Relaxed crystal structures

Sc5BSe4 (I4/m), relaxed in r2SCAN:
{"group": "I4/m", "cell": {"a": 8.529, "c": 5.354}, "sites": [["Sc", "2a", 0, 0, 0], ["Sc", "8h", 0.2371, 0.4109, 0], ["B", "2b", 0, 0, 0.5], ["Se", "8h", 0.0943, 0.6962, 0]]}

BiScSe (P4/nmm), relaxed in r2SCAN:
{"group": "P4/nmm", "origin": 2, "cell": {"a": 3.887, "c": 10.197}, "sites": [["Bi", "2c", 0.25, 0.25, 0.0693], ["Sc", "2c", 0.25, 0.25, 0.3774], ["Se", "2c", 0.25, 0.25, 0.6424]]}

BiScSe (Pnma), relaxed in r2SCAN:
{"group": "Pnma", "cell": {"a": 14.3, "b": 4.016, "c": 6.512}, "sites": [["Bi", "4c", 0.9558, 0.25, 0.1487], ["Sc", "4c", 0.1664, 0.25, 1.1466], ["Se", "4c", 0.3094, 0.25, 0.8971]]}

LaSc3Se6 (P21/m), relaxed in r2SCAN:
{"group": "P2_1/m", "cell": {"a": 11.257, "b": 3.996, "c": 11.452, "beta": 109.65}, "sites": [["La", "2e", 0.0534, 0.25, 0.2013], ["Sc", "2e", 0.16, 0.25, 0.5904], ["Sc", "2e", 0.4477, 0.25, 0.3374], ["Sc", "2e", 0.6789, 0.25, 0.9975], ["Se", "2e", 0.1267, 0.25, 0.9663], ["Se", "2e", 0.3894, 0.25, 0.5556], ["Se", "2e", 0.4768, 0.25, 0.1132], ["Se", "2e", 0.7229, 0.25, 0.7662], ["Se", "2e", 0.795, 0.25, 0.2509], ["Se", "2e", 0.9182, 0.25, 0.5852]]}

Sc2Se3 (Fddd), relaxed in r2SCAN:
{"group": "Fddd", "origin": 2, "cell": {"a": 10.878, "b": 7.728, "c": 23.09}, "sites": [["Sc", "16g", 0.125, 0.125, 0.042], ["Sc", "16g", 0.125, 0.125, 0.3763], ["Se", "16f", 0.125, 0.37, 0.125], ["Se", "32h", 0.1223, 0.3804, 0.4565]]}

Sc2Se3 (Fddd), relaxed in r2SCANh:
{"group": "Fddd", "origin": 2, "cell": {"a": 10.872, "b": 7.718, "c": 23.076}, "sites": [["Sc", "16g", 0.125, 0.125, 0.0421], ["Sc", "16g", 0.125, 0.125, 0.3764], ["Se", "16f", 0.125, 0.37, 0.125], ["Se", "32h", 0.122, 0.3808, 0.4564]]}

ScGeSe (P4/nmm), relaxed in r2SCAN:
{"group": "P4/nmm", "origin": 2, "cell": {"a": 3.696, "c": 8.614}, "sites": [["Sc", "2c", 0.25, 0.25, 0.2817], ["Ge", "2a", 0.75, 0.25, 0], ["Se", "2c", 0.25, 0.25, 0.623]]}

ScAsSe (P4/nmm), relaxed in r2SCAN:
{"group": "P4/nmm", "origin": 2, "cell": {"a": 3.756, "c": 8.332}, "sites": [["Sc", "2c", 0.25, 0.25, 0.2782], ["As", "2a", 0.75, 0.25, 0], ["Se", "2c", 0.25, 0.25, 0.6237]]}

CuSc5Se4 (I4/m), relaxed in r2SCAN:
{"group": "I4/m", "cell": {"a": 8.588, "c": 5.46}, "sites": [["Cu", "2a", 0, 0, 0], ["Sc", "2b", 0, 0, 0.5], ["Sc", "8h", 0.0959, 0.2846, 0], ["Se", "8h", 0.1962, 0.5945, 0]]}

CuScSe2 (C2/m), relaxed in r2SCAN:
{"group": "C2/m", "cell": {"a": 14.274, "b": 3.898, "c": 6.715, "beta": 117.36}, "sites": [["Cu", "4i", 0.0609, 0, 0.3964], ["Sc", "4i", 0.257, 0, 0.2654], ["Se", "4i", 0.1301, 0, 0.8045], ["Se", "4i", 0.3733, 0, 0.713]]}

CuScSe2 (P3m1), relaxed in r2SCAN:
{"group": "P3m1", "cell": {"a": 3.917, "c": 6.291}, "sites": [["Sc", "1a", 0, 0, 0], ["Se", "1b", "1/3", "2/3", 0.2261], ["Se", "1c", "2/3", "1/3", 0.7405], ["Cu", "1b", "1/3", "2/3", 0.6054]]}
